Relaxed structures: P4mm PbTiO3(210) on I4/m Ba2CaWO6(110)

2 cells of PbTiO3(210) on 2 of Ba2CaWO6(110), with [001] along [1-10]; the film is strained by +1.4% and −3.8% in the plane and +1.2% along its normal. The learned potential PET-MAD placed the film on the substrate, for up to three pairs of terminations. DFT then relaxed up to 6 Å on each side of the interface, with the rest of the substrate held and the rest of the film rigid, and the same atoms of each slab alone.

The interface (20 Ba, 10 Ca, 126 O, 22 Pb, 22 Ti and 10 W atoms), relaxed in r2SCAN+rVV10:
210
Lattice="5.9237 5.9258 0 -5.9279 5.9258 0 0 0 53.76" pbc="T T F"
Ca -2.957 2.967 7.154
Ca -2.96 8.893 7.154
O -1.312 1.333 7.339
O -4.595 4.609 7.343
O -1.317 4.611 7.286
O 1.331 4.609 7.343
O 4.609 4.611 7.286
O -1.314 7.259 7.339
O -4.597 7.253 7.374
O 1.328 7.253 7.374
W -0.004 5.922 7.543
W -0.006 11.848 7.543
Ba 0.005 2.96 9.317
Ba -2.964 5.931 9.319
O -0.039 5.888 9.347
Ba 2.961 5.931 9.319
O 5.886 5.888 9.347
Ba 0.003 8.886 9.317
O -2.924 2.999 9.506
O -2.926 8.925 9.506
O 1.604 1.609 11.407
W -2.963 2.965 11.441
W 2.963 2.965 11.441
O 1.602 7.535 11.407
Ca 0.001 0.001 11.547
O -1.607 1.605 11.469
O -4.319 4.323 11.465
O -1.606 4.321 11.522
O 1.607 4.323 11.465
O 4.32 4.321 11.522
Ca -0.001 5.927 11.547
O -1.609 7.531 11.469
O 2.924 2.925 13.389
O 2.921 8.851 13.389
Ba -0.001 2.963 13.563
Ba -2.965 5.926 13.563
Ba 2.961 5.926 13.563
Ba -0.003 8.889 13.563
O 0.038 0.038 13.737
O 0.036 5.964 13.737
O -1.36 4.568 15.603
O 4.566 4.568 15.603
W 0 0 15.657
O -1.359 1.358 15.657
O 1.358 1.358 15.711
Ca -2.964 2.963 15.657
Ca 2.962 2.963 15.657
O -4.569 4.567 15.657
O 1.357 4.567 15.657
W -0.002 5.926 15.657
O -1.361 7.284 15.657
O 1.356 7.284 15.711
O -0.04 5.888 17.578
O 5.886 5.888 17.578
Ba -0.001 2.963 17.752
Ba -2.965 5.926 17.752
Ba 2.961 5.926 17.752
Ba -0.003 8.889 17.752
O -2.926 3.001 17.926
O 3 3.001 17.926
Ca 0 0 19.847
O -1.605 1.605 19.847
O 1.604 1.605 19.793
W -2.964 2.963 19.847
W 2.962 2.963 19.847
O -4.323 4.321 19.847
O 1.603 4.321 19.847
Ca -0.002 5.926 19.847
O -1.607 7.53 19.847
O 1.602 7.53 19.793
O -1.606 4.321 19.901
O 4.32 4.321 19.901
O 2.886 2.971 21.766
O 2.937 8.83 21.775
Ba 0.011 3.004 21.941
Ba -2.924 5.94 21.916
Ba 2.939 5.908 21.939
Ba -0.007 8.84 21.91
O 0.176 5.807 22.07
O -0.095 0.104 22.189
O -1.354 7.288 23.672
O -1.385 4.558 23.874
Ca 2.954 2.959 24.05
W 0.056 5.863 24.025
O 1.391 7.259 23.966
Ca 2.977 8.858 23.989
O 1.32 10.489 24.004
W -0.05 0.064 24.078
O 4.54 4.606 24.097
O -4.567 7.261 24.081
O 1.322 4.504 24.233
O -1.358 1.388 24.278
Ba -2.896 5.886 25.698
Ba -0.05 8.832 25.678
O -0.3 6.169 25.796
O -5.875 5.893 26.111
O -2.724 8.486 26.327
Ba 0.353 2.839 26.798
Ba 3.34 5.745 26.819
O 1.744 9.982 27.161
O 3.651 8.107 27.938
Ti -5.116 5.39 27.997
O -3.897 6.728 28.033
O -0.974 9.615 28.026
O 0.542 5.194 28.152
Ti -2.332 8.422 28.156
O 5.247 6.255 28.844
O 2.3 3.437 28.88
Pb 1.338 8.27 28.856
Pb -1.715 5.085 29.08
Ti -1.594 1.788 29.608
O -0.294 3.044 29.708
Ti 1.347 4.886 29.732
O 2.665 6.111 29.738
O -1.728 7.426 29.674
O 1.141 10.488 29.775
O 2.911 8.69 30.58
Pb -1.194 10.55 30.61
O -0.102 5.653 30.724
Pb -4.278 7.568 30.702
O 1.742 3.915 31.545
Ti -3.94 4.171 31.531
O -2.685 5.429 31.465
O 4.739 6.898 31.527
Ti -0.965 7.166 31.534
O 0.298 8.398 31.491
Pb -0.557 3.944 32.425
Pb 2.446 6.917 32.366
O -2.419 8.057 32.374
O 0.562 11.031 32.413
Ti -0.358 0.601 33.277
O 0.857 1.903 33.269
Ti 2.603 3.564 33.277
O 3.819 4.866 33.269
O -0.62 6.322 33.273
O 2.342 9.285 33.273
O 1.135 4.514 34.143
O 4.096 7.477 34.143
Pb -2.923 6.313 34.154
Pb 0.039 9.276 34.154
Ti -2.73 2.971 35.041
O -1.514 4.274 35.032
Ti 0.232 5.934 35.041
O 1.448 7.237 35.032
O -2.991 8.692 35.037
O -0.029 11.655 35.037
Pb 0.634 2.757 35.918
Pb 3.596 5.72 35.918
O -1.237 6.884 35.906
O 1.725 9.847 35.906
O 0.566 5.137 36.8
Ti -5.101 5.342 36.804
O -3.885 6.644 36.795
O 3.527 8.1 36.8
Ti -2.139 8.305 36.804
O -0.923 9.607 36.795
O 2.32 3.329 37.67
Pb -1.737 5.128 37.681
O 5.282 6.292 37.67
Pb 1.224 8.091 37.681
Ti -1.544 1.786 38.567
O -0.328 3.088 38.559
Ti 1.418 4.749 38.567
O 2.633 6.051 38.559
O -1.806 7.507 38.563
O 1.156 10.47 38.563
O -0.051 5.699 39.433
Pb -4.109 7.498 39.444
O 2.911 8.662 39.433
Pb -1.147 10.461 39.444
O 1.751 3.951 40.327
Ti -3.915 4.156 40.331
O -2.7 5.459 40.322
O 4.713 6.914 40.327
Ti -0.953 7.119 40.331
O 0.262 8.422 40.322
Pb -0.552 3.942 41.208
Pb 2.41 6.905 41.208
O -2.422 8.069 41.196
O 0.54 11.032 41.196
O 0.893 1.871 42.031
O 3.855 4.834 42.031
Ti -0.371 0.647 42.075
Ti 2.591 3.61 42.075
O -0.643 6.349 42.12
O 2.319 9.312 42.12
Pb -2.948 6.283 42.809
Pb 0.014 9.246 42.809
O 1.15 4.532 42.871
O 4.112 7.495 42.871
O -2.945 8.67 43.797
O 0.017 11.633 43.797
Ti -2.644 2.841 43.95
O -1.49 4.283 43.996
Ti 0.318 5.804 43.95
O 1.472 7.246 43.996
O -1.038 6.797 45.09
O 1.924 9.76 45.09
Pb 0.794 2.75 45.388
Ti -5.076 5.382 45.397
Pb 3.756 5.713 45.388
Ti -2.114 8.345 45.397
O 0.725 5.02 45.538
O -3.592 6.463 45.505
O 3.687 7.983 45.538
O -0.63 9.426 45.505
Pb -1.868 4.983 46.188
Pb 1.094 7.946 46.188
O 2.687 3.035 46.597
O 5.649 5.998 46.597

The strained slab of P4mm PbTiO3(210) alone (66 O, 22 Pb and 22 Ti atoms), relaxed in r2SCAN+rVV10:
110
Lattice="5.9237 5.9258 0 -5.9279 5.9258 0 0 0 33.6" pbc="T T F"
O -1.029 8.897 7.252
O -3.733 6.651 7.436
O 0.548 5.529 7.938
Ti -5.084 5.564 7.912
Ti -2.449 8.15 7.943
O 3.342 8.395 7.886
Pb 1.047 7.877 8.446
O 5.351 6.394 8.459
O 2.358 3.427 8.639
Pb -1.592 4.891 8.551
Ti -1.75 1.853 9.302
O 1.266 10.551 9.339
Ti 1.412 4.879 9.39
O -0.42 3.125 9.532
O -1.811 7.417 9.476
O 2.692 6.139 9.562
Pb 1.617 1.713 10.542
O -0.038 5.68 10.474
O 2.89 8.659 10.473
Pb -1.274 10.568 10.489
O 0.234 8.415 11.194
O 1.764 3.926 11.274
Ti -3.91 4.145 11.286
O -2.69 5.42 11.255
O 4.735 6.853 11.279
Ti -0.97 7.109 11.27
Pb -0.595 3.968 12.095
Pb 2.392 6.931 12.107
O -2.451 8.047 12.126
O 0.523 11.008 12.107
Ti -0.372 0.597 13.026
O 0.844 1.899 13.017
Ti 2.59 3.56 13.026
O 3.806 4.862 13.017
O -0.633 6.318 13.022
O 2.329 9.281 13.022
O 1.121 4.51 13.891
Pb -2.936 6.309 13.903
O 4.083 7.473 13.891
Pb 0.026 9.272 13.903
Ti -2.743 2.967 14.789
O -1.527 4.27 14.78
Ti 0.219 5.93 14.789
O 1.435 7.233 14.78
O -3.004 8.688 14.785
O -0.043 11.651 14.785
Pb 0.621 2.753 15.666
Pb 3.582 5.716 15.666
O -1.25 6.88 15.655
O 1.712 9.843 15.655
O 0.552 5.133 16.548
O -3.898 6.64 16.544
O 3.514 8.096 16.548
O -0.937 9.603 16.544
Ti -5.114 5.338 16.552
Ti -2.152 8.3 16.552
O 2.307 3.325 17.418
Pb -1.751 5.124 17.429
O 5.269 6.288 17.418
Pb 1.211 8.087 17.429
Ti -1.557 1.782 18.316
O -0.342 3.084 18.307
Ti 1.404 4.745 18.316
O 2.62 6.047 18.307
O -1.819 7.503 18.312
O 1.143 10.466 18.312
O -0.064 5.695 19.181
Pb -4.122 7.494 19.193
O 2.897 8.658 19.181
Pb -1.16 10.457 19.193
O 1.738 3.947 20.075
Ti -3.929 4.152 20.079
O -2.713 5.455 20.07
O 4.7 6.91 20.075
Ti -0.967 7.115 20.079
O 0.249 8.418 20.07
O -2.436 8.065 20.945
O 0.526 11.028 20.945
Pb -0.565 3.938 20.956
Pb 2.397 6.901 20.956
Ti -0.384 0.643 21.824
O 0.88 1.867 21.779
Ti 2.578 3.606 21.824
O 3.842 4.83 21.779
O -0.656 6.345 21.868
O 2.306 9.308 21.868
O 1.136 4.528 22.62
Pb -2.962 6.279 22.558
O 4.098 7.49 22.62
Pb 0 9.242 22.558
O -2.958 8.666 23.545
O 0.003 11.629 23.545
Ti -2.658 2.837 23.698
O -1.504 4.279 23.744
Ti 0.304 5.8 23.698
O 1.458 7.242 23.744
O -1.051 6.793 24.838
O 1.911 9.756 24.838
Pb 0.78 2.746 25.136
Ti -5.089 5.378 25.145
Pb 3.742 5.709 25.136
Ti -2.127 8.341 25.145
O 0.712 5.016 25.287
O -3.605 6.459 25.253
O 3.674 7.979 25.287
O -0.643 9.422 25.253
Pb -1.881 4.979 25.936
Pb 1.081 7.941 25.936
O 2.674 3.031 26.345
O 5.636 5.994 26.345

The interface (20 Ba, 10 Ca, 126 O, 22 Pb, 22 Ti and 10 W atoms), relaxed in r2SCAN+rVV10:
210
Lattice="5.9237 5.9258 0 -5.9279 5.9258 0 0 0 53.76" pbc="T T F"
O -0.32 5.603 6.967
O -0.323 11.529 6.967
O -2.87 3.053 7.322
Ba -0.032 3.129 7.301
Ba -2.803 5.892 7.306
Ba 3.123 5.892 7.306
O -2.872 8.978 7.322
Ba -0.034 9.055 7.301
O 1.601 1.62 9.13
O 1.599 7.546 9.13
Ca 0.018 0.018 9.192
W 2.959 2.96 9.233
O -4.312 4.333 9.247
O 1.614 4.333 9.247
Ca 0.016 5.943 9.192
O -1.615 7.518 9.25
O 4.311 7.518 9.25
W 2.957 8.886 9.233
O -1.597 4.308 9.389
O -1.599 10.233 9.389
O 2.876 2.876 11.162
O 2.874 8.802 11.162
Ba 0.003 2.966 11.364
Ba -2.961 5.931 11.364
Ba 2.965 5.931 11.364
Ba 0.001 8.892 11.364
O 0.048 0.047 11.517
O 0.046 5.973 11.517
W 0 0 13.432
O -1.359 1.358 13.432
Ca -2.964 2.963 13.432
Ca 2.962 2.963 13.432
O -4.569 4.567 13.432
O -1.36 4.568 13.378
O 1.357 4.567 13.432
O 4.566 4.568 13.378
W -0.002 5.926 13.432
O -1.361 7.284 13.432
O 1.358 1.358 13.486
O 1.356 7.284 13.486
O -0.04 5.888 15.352
O 5.886 5.888 15.352
Ba -0.001 2.963 15.527
Ba -2.965 5.926 15.527
Ba 2.961 5.926 15.527
Ba -0.003 8.889 15.527
O -2.926 3.001 15.701
O 3 3.001 15.701
Ca 0 0 17.621
O -1.605 1.605 17.621
O 1.604 1.605 17.567
W -2.964 2.963 17.621
W 2.962 2.963 17.621
O -4.323 4.321 17.621
O 1.603 4.321 17.621
Ca -0.002 5.926 17.621
O -1.607 7.53 17.621
O 1.602 7.53 17.567
O -1.606 4.321 17.675
O 4.32 4.321 17.675
O 2.924 2.925 19.542
O 2.921 8.851 19.542
Ba -0.001 2.963 19.716
Ba -2.965 5.926 19.716
Ba 2.961 5.926 19.716
Ba -0.003 8.889 19.716
O 0.038 0.038 19.89
O 0.036 5.964 19.89
O 1.328 4.497 21.642
Ca -2.94 8.868 21.731
O -1.32 1.392 21.82
O -1.394 4.591 21.776
O 4.548 4.59 21.755
W -5.915 5.913 21.822
W 0.037 5.884 21.82
Ca 2.966 8.878 21.818
O 1.33 10.443 21.816
O -4.512 7.231 21.855
O 1.42 7.219 21.9
O -1.286 7.292 21.903
O 0.114 5.697 23.748
O 5.886 5.917 23.73
Ba -0.035 2.829 23.892
O 2.697 3.308 23.883
Ba -3.034 5.861 23.913
Ba 3.114 6 23.94
Ba 0.08 8.972 23.945
O -2.917 2.951 24.196
O -4.266 7.546 25.613
O -1.636 7.54 25.598
W -2.939 8.893 25.623
O -1.56 10.174 25.686
O -4.276 4.354 25.831
Ca 0.039 5.872 25.947
O -1.665 1.696 26.063
W 2.907 8.916 26.124
O 1.499 7.58 26.337
O 1.781 4.203 26.39
O -1.654 4.37 26.536
Ca -5.871 5.96 26.497
O -0.285 6.239 28.148
O 2.65 8.958 28.081
O 0.814 1.676 28.308
Ti -1.669 5.028 28.372
O 4.128 5.127 28.375
Ti 1.084 7.788 28.351
Pb 1.895 4.466 28.846
O -3.1 5.843 28.979
O -0.067 8.921 28.997
Pb -1.369 1.625 29.189
O 1.74 7.021 29.841
Ti -4.158 7.278 29.779
O -2.838 8.56 29.835
O -1.186 4.094 29.851
Ti -1.07 10.336 29.866
O 0.245 11.524 30.125
O 0.473 2.274 30.915
Pb -3.724 4.171 30.907
O 3.432 5.207 30.92
Pb -0.844 7.129 30.956
Ti -0.412 3.718 31.73
O 0.793 5.002 31.728
O -3.603 6.415 31.709
Ti 2.488 6.623 31.728
O 3.721 7.908 31.69
O -0.714 9.344 31.717
Pb 2.894 3.489 32.54
Pb -0.054 0.541 32.573
O -1.903 4.619 32.569
O 1.033 7.587 32.561
O -0.114 2.886 33.466
O 2.848 5.849 33.466
Ti -2.819 6.054 33.47
O -1.603 7.356 33.461
Ti 0.143 9.017 33.47
O 1.359 10.319 33.461
Pb -2.417 2.877 34.347
Pb 0.545 5.84 34.347
O -4.288 7.004 34.335
O -1.326 9.967 34.335
Ti 0.738 2.498 35.233
O 1.954 3.801 35.224
O -2.485 5.256 35.229
Ti 3.7 5.461 35.233
O 4.916 6.763 35.224
O 0.476 8.219 35.229
O -0.731 3.448 36.099
Pb -4.788 5.247 36.11
O 2.231 6.411 36.099
Pb -1.826 8.21 36.11
O 1.071 1.701 36.992
O 4.033 4.664 36.992
Ti -1.633 4.869 36.997
O -0.417 6.171 36.988
Ti 1.329 7.832 36.997
O 2.544 9.134 36.988
Pb -1.232 1.692 37.873
Pb 1.73 4.655 37.873
O -3.102 5.819 37.862
O -0.14 8.781 37.862
O -1.3 4.071 38.756
O 1.662 7.034 38.756
Ti -4.004 7.239 38.76
O -2.789 8.541 38.751
Ti -1.042 10.202 38.76
O 0.173 11.504 38.751
O 0.455 2.263 39.625
Pb -3.603 4.062 39.637
O 3.417 5.226 39.625
Pb -0.641 7.025 39.637
Ti -0.448 3.683 40.523
O 0.768 4.986 40.514
O -3.671 6.441 40.519
Ti 2.514 6.646 40.523
O 3.73 7.949 40.514
O -0.709 9.404 40.519
Pb -0.046 0.507 41.4
Pb 2.916 3.47 41.4
O -1.916 4.633 41.389
O 1.045 7.596 41.389
O -1.567 7.324 42.223
O 1.395 10.287 42.223
O -0.137 2.913 42.312
O 2.825 5.876 42.312
Ti -2.831 6.099 42.268
Ti 0.131 9.062 42.268
Pb -2.442 2.847 43.002
Pb 0.519 5.81 43.002
O -4.272 7.021 43.064
O -1.311 9.984 43.064
O -2.439 5.234 43.989
O 0.523 8.197 43.989
Ti 0.824 2.368 44.143
Ti 3.785 5.331 44.143
O 1.977 3.81 44.188
O 4.939 6.773 44.188
O -0.532 3.361 45.282
O 2.43 6.324 45.282
Ti -1.608 4.909 45.59
Pb -4.629 5.239 45.58
Ti 1.354 7.872 45.59
Pb -1.667 8.203 45.58
O 1.231 1.585 45.731
O 4.193 4.547 45.731
O -0.124 5.99 45.697
O 2.838 8.953 45.697
Pb -1.362 1.547 46.38
Pb 1.6 4.51 46.38
O -2.735 5.525 46.789
O 0.227 8.488 46.789

The interface (20 Ba, 10 Ca, 126 O, 22 Pb, 22 Ti and 10 W atoms), relaxed in r2SCAN+rVV10:
210
Lattice="5.9237 5.9258 0 -5.9279 5.9258 0 0 0 53.76" pbc="T T F"
Ca -2.957 2.967 6.897
Ca -2.96 8.893 6.897
O -1.317 4.611 7.029
O 4.609 4.611 7.029
O -1.312 1.333 7.082
O -4.595 4.609 7.086
O 1.331 4.609 7.086
O -4.597 7.253 7.117
O -1.314 7.259 7.082
O 1.328 7.253 7.117
W -0.004 5.922 7.286
W -0.006 11.848 7.286
Ba 0.005 2.96 9.06
Ba -2.964 5.931 9.062
O -0.039 5.888 9.09
Ba 2.961 5.931 9.062
O 5.886 5.888 9.09
Ba 0.003 8.886 9.06
O -2.924 2.999 9.249
O -2.926 8.925 9.249
O 1.604 1.609 11.149
O 1.602 7.535 11.149
O -1.607 1.605 11.212
W -2.963 2.965 11.184
W 2.963 2.965 11.184
O -4.319 4.323 11.208
O 1.607 4.323 11.208
O -1.609 7.531 11.212
Ca 0.001 0.001 11.29
O -1.606 4.321 11.265
O 4.32 4.321 11.265
Ca -0.001 5.927 11.29
O 2.924 2.925 13.131
O 2.921 8.851 13.131
Ba -0.001 2.963 13.306
Ba -2.965 5.926 13.306
Ba 2.961 5.926 13.306
Ba -0.003 8.889 13.306
O 0.038 0.038 13.48
O 0.036 5.964 13.48
O -1.36 4.568 15.346
O 4.566 4.568 15.346
W 0 0 15.4
O -1.359 1.358 15.4
Ca -2.964 2.963 15.4
Ca 2.962 2.963 15.4
O -4.569 4.567 15.4
O 1.357 4.567 15.4
W -0.002 5.926 15.4
O -1.361 7.284 15.4
O 1.358 1.358 15.454
O 1.356 7.284 15.454
O -0.04 5.888 17.321
O 5.886 5.888 17.321
Ba -0.001 2.963 17.495
Ba -2.965 5.926 17.495
Ba 2.961 5.926 17.495
Ba -0.003 8.889 17.495
O -2.926 3.001 17.669
O 3 3.001 17.669
O 1.604 1.605 19.536
O 1.602 7.53 19.536
Ca 0 0 19.59
O -1.605 1.605 19.59
W -2.964 2.963 19.59
W 2.962 2.963 19.59
O -4.323 4.321 19.59
O -1.606 4.321 19.644
O 1.603 4.321 19.59
O 4.32 4.321 19.644
Ca -0.002 5.926 19.59
O -1.607 7.53 19.59
O -2.99 8.841 21.512
O 2.903 8.844 21.512
Ba 0.01 2.962 21.672
Ba -2.971 5.934 21.65
Ba 2.959 5.931 21.658
Ba -0.013 8.899 21.658
O -0.013 5.971 21.834
O -5.796 6.02 21.863
O -1.317 10.511 23.642
O -1.376 4.541 23.698
O 1.401 4.616 23.654
O 4.523 7.28 23.736
W -0.007 0.041 23.792
Ca 2.969 3.014 23.838
O -4.517 4.641 23.81
W -0.008 5.919 23.756
O -1.378 7.277 23.798
O 1.305 7.32 23.814
Ca 2.924 8.885 23.804
O 1.304 1.466 23.887
O 0.007 5.725 25.633
Ba -2.913 5.994 25.646
O 5.893 5.921 25.704
Ba -0.232 3.001 25.779
Ba 2.79 5.966 25.772
Ba -0.016 8.929 25.75
O 3.118 8.622 26.147
O -2.645 9.165 26.126
O -2.646 5.055 27.95
O 0.164 7.652 28.003
Pb 2.336 3.25 28.236
Pb 5.208 6.062 28.407
Pb 2.929 8.774 28.42
O 0.717 10.232 28.787
O -0.6 2.927 28.91
O 2.25 5.687 28.934
O -2.223 7.471 29.223
Ti -0.388 8.816 29.25
Ti -3.287 6.005 29.334
Pb 0.054 5.757 29.46
O -1.853 9.999 29.514
O -4.914 6.882 29.621
Ti 0.04 2.479 30.575
O 4.406 6.605 30.618
O 1.463 3.593 30.724
Ti 3.057 5.409 30.671
O -3.026 5.163 30.883
O -0.021 8.113 30.853
O 1.697 6.254 31.618
O -1.181 3.317 31.701
Pb -2.486 8.081 31.823
Pb 0.554 11.052 31.814
O 3.569 4.483 32.435
O 0.594 1.464 32.495
Ti -2.12 4.698 32.558
O -0.917 5.992 32.581
Ti 0.846 7.685 32.575
O 2.048 8.959 32.616
Pb 1.183 4.51 33.331
Pb 4.198 7.496 33.342
O -0.643 8.609 33.432
O -3.612 5.62 33.454
O -1.81 3.89 34.288
O 1.152 6.853 34.288
Ti -4.515 7.058 34.292
O -3.299 8.36 34.284
Ti -1.553 10.021 34.292
O -0.337 11.323 34.284
O -0.056 2.082 35.158
O 2.906 5.045 35.158
Pb -1.151 6.844 35.169
Pb 1.811 9.807 35.169
O 0.258 4.805 36.047
O 3.22 7.768 36.047
Ti -0.958 3.502 36.056
O -4.181 6.26 36.052
Ti 2.004 6.465 36.056
O -1.219 9.223 36.052
Pb 2.406 3.288 36.933
O -2.427 4.452 36.921
Pb 5.367 6.251 36.933
O 0.535 7.415 36.921
O -0.624 2.705 37.815
O 2.337 5.668 37.815
Ti -3.329 5.873 37.819
O -2.114 7.175 37.81
Ti -0.367 8.836 37.819
O 0.848 10.138 37.81
Pb 0.034 5.659 38.696
O -4.798 6.823 38.685
Pb 2.996 8.622 38.696
O -1.836 9.786 38.685
Ti 0.228 2.317 39.582
O 1.443 3.62 39.574
O -2.996 5.075 39.578
Ti 3.189 5.28 39.582
O 4.405 6.582 39.574
O -0.034 8.038 39.578
O -1.241 3.267 40.448
O 1.721 6.23 40.448
Pb -2.337 8.029 40.459
Pb 0.625 10.992 40.459
O 0.561 1.52 41.342
O 3.523 4.483 41.342
Ti -2.143 4.688 41.346
O -0.928 5.99 41.337
Ti 0.818 7.651 41.346
O 2.034 8.953 41.337
O -3.629 5.609 42.238
O -0.667 8.572 42.238
Pb 1.205 4.494 42.261
Pb 4.166 7.457 42.261
O -1.819 3.895 43.082
O 1.142 6.858 43.082
Ti -4.548 7.09 43.079
O -3.273 8.311 43.129
Ti -1.586 10.052 43.079
O -0.312 11.274 43.129
O -0.058 2.057 43.884
O 2.904 5.02 43.884
Pb -1.084 6.747 43.866
Pb 1.878 9.71 43.866
O 0.394 4.733 44.809
O 3.356 7.696 44.809
Ti -0.879 3.446 45.009
O -4.172 6.311 44.95
Ti 2.083 6.409 45.009
O -1.21 9.274 44.95
Pb 2.159 3.388 45.832
O -2.32 4.485 45.771
Pb 5.121 6.351 45.832
O 0.642 7.448 45.771
Ti -3.301 5.785 46.42
Ti -0.339 8.748 46.42
O -0.266 2.599 46.451
O 2.696 5.562 46.451
O -2.228 7.137 46.858
O 0.733 10.1 46.858

The strained slab of P4mm PbTiO3(210) alone (66 O, 22 Pb and 22 Ti atoms), relaxed in r2SCAN+rVV10:
110
Lattice="5.9237 5.9258 0 -5.9279 5.9258 0 0 0 33.6" pbc="T T F"
Pb -2.985 3.129 7.267
O -2.477 5.216 7.325
O 0.142 7.765 7.497
Pb 2.394 3.353 7.845
Pb 4.881 6.347 7.839
O -1.013 2.72 8.49
O 1.307 10.067 8.533
O 2.326 5.772 8.55
Ti -3.372 5.946 8.721
Ti -0.13 8.963 8.741
Pb 0.01 5.924 8.849
O -2.429 7.514 8.768
O -1.632 10.105 8.92
O 0.873 0.881 8.971
O 1.458 3.477 9.905
Ti -0.048 2.399 10.05
Ti 3.09 5.446 10.239
O 4.435 6.636 10.205
O -0.051 8.016 10.303
O -2.974 5.341 10.395
O -1.094 3.384 11.207
O 1.71 6.222 11.172
Pb -2.459 8 11.223
Pb 0.592 11.073 11.273
O 0.621 1.48 11.921
O 3.559 4.458 11.911
Ti -2.11 4.737 12.019
Ti 0.844 7.699 12.046
O 2.072 8.958 12.05
O -0.91 6.028 12.126
Pb 1.187 4.522 12.86
O -3.616 5.62 12.949
Pb 4.191 7.53 12.852
O -0.604 8.642 12.913
O -1.805 3.901 13.765
O 1.157 6.864 13.765
Ti -4.509 7.069 13.769
O -3.294 8.371 13.76
Ti -1.548 10.032 13.769
O -0.332 11.334 13.76
O -0.05 2.093 14.634
O 2.912 5.056 14.634
Pb -1.146 6.855 14.646
Pb 1.816 9.818 14.646
Ti -0.953 3.514 15.532
O 0.263 4.816 15.524
O -4.176 6.272 15.528
Ti 2.009 6.476 15.532
O 3.225 7.779 15.524
O -1.214 9.235 15.528
Pb 2.411 3.3 16.409
O -2.421 4.464 16.398
Pb 5.373 6.263 16.409
O 0.54 7.427 16.398
O -0.619 2.716 17.292
O 2.343 5.679 17.292
Ti -3.324 5.884 17.296
O -2.108 7.186 17.287
Ti -0.362 8.847 17.296
O 0.854 10.149 17.287
Pb 0.04 5.67 18.173
O -4.793 6.834 18.161
Pb 3.002 8.633 18.173
O -1.831 9.797 18.161
Ti 0.233 2.329 19.059
O 1.449 3.631 19.05
O -2.99 5.086 19.055
Ti 3.195 5.291 19.059
O 4.411 6.594 19.05
O -0.028 8.049 19.055
O -1.236 3.279 19.925
O 1.726 6.241 19.925
Pb -2.331 8.04 19.936
Pb 0.63 11.003 19.936
O 0.567 1.531 20.818
O 3.528 4.494 20.818
Ti -2.138 4.699 20.822
O -0.922 6.001 20.814
Ti 0.824 7.662 20.822
O 2.039 8.964 20.814
Pb 1.21 4.505 21.738
O -3.624 5.62 21.715
Pb 4.172 7.468 21.738
O -0.662 8.583 21.715
O -1.814 3.906 22.559
O 1.148 6.869 22.559
Ti -4.542 7.101 22.555
O -3.268 8.322 22.605
Ti -1.58 10.064 22.555
O -0.306 11.285 22.605
Pb -1.078 6.758 23.343
Pb 1.884 9.721 23.343
O -0.053 2.068 23.36
O 2.909 5.031 23.36
O 0.399 4.744 24.285
O 3.361 7.707 24.285
O -4.166 6.322 24.427
O -1.205 9.285 24.427
Ti -0.874 3.458 24.485
Ti 2.088 6.42 24.485
O -2.314 4.496 25.248
O 0.647 7.459 25.248
Pb 2.164 3.399 25.308
Pb 5.126 6.362 25.308
O -0.261 2.611 25.927
O 2.701 5.574 25.927
Ti -3.296 5.796 25.896
Ti -0.334 8.759 25.896
O -2.223 7.148 26.334
O 0.739 10.111 26.334
